Relaxed crystal structures

CaTe3O8 (C2/c), relaxed in HSE06:
{"group": "C2/c", "cell": {"a": 12.679, "b": 5.744, "c": 9.988, "beta": 115.83}, "sites": [["Ca", "4e", 0, 0.4357, 0.25], ["Te", "4a", 0, 0, 0], ["Te", "8f", 0.2117, 0.092, 0.8559], ["O", "8f", 0.079, 0.2172, 0.6615], ["O", "8f", 0.0975, 0.2347, 0.1198], ["O", "8f", 0.1053, 0.0862, 0.4089], ["O", "8f", 0.1835, 0.3937, 0.9116]]}

SrTe3O8 (C2/c), relaxed in HSE06:
{"group": "C2/c", "cell": {"a": 12.972, "b": 6.029, "c": 9.997, "beta": 115.61}, "sites": [["Sr", "4e", 0, 0.4362, 0.25], ["Te", "4a", 0, 0, 0], ["Te", "8f", 0.2079, 0.0969, 0.8555], ["O", "8f", 0.0806, 0.207, 0.6617], ["O", "8f", 0.093, 0.2266, 0.1142], ["O", "8f", 0.105, 0.073, 0.4082], ["O", "8f", 0.1873, 0.3877, 0.911]]}

MgTe3O8 (C2/c), relaxed in HSE06:
{"group": "C2/c", "cell": {"a": 12.423, "b": 5.42, "c": 9.929, "beta": 116}, "sites": [["Mg", "4e", 0, 0.4531, 0.25], ["Te", "4a", 0, 0, 0], ["Te", "8f", 0.2137, 0.083, 0.8562], ["O", "8f", 0.0733, 0.2294, 0.6632], ["O", "8f", 0.1001, 0.2441, 0.1281], ["O", "8f", 0.1076, 0.1064, 0.4139], ["O", "8f", 0.1772, 0.3988, 0.9118]]}

BaTe3O8 (C2/c), relaxed in HSE06:
{"group": "C2/c", "cell": {"a": 13.351, "b": 6.412, "c": 10.014, "beta": 115.43}, "sites": [["Ba", "4e", 0, 0.4385, 0.25], ["Te", "4a", 0, 0, 0], ["Te", "8f", 0.2037, 0.1, 0.8562], ["O", "8f", 0.0824, 0.1924, 0.6629], ["O", "8f", 0.0863, 0.2186, 0.1073], ["O", "8f", 0.105, 0.0595, 0.4092], ["O", "8f", 0.1909, 0.378, 0.9085]]}
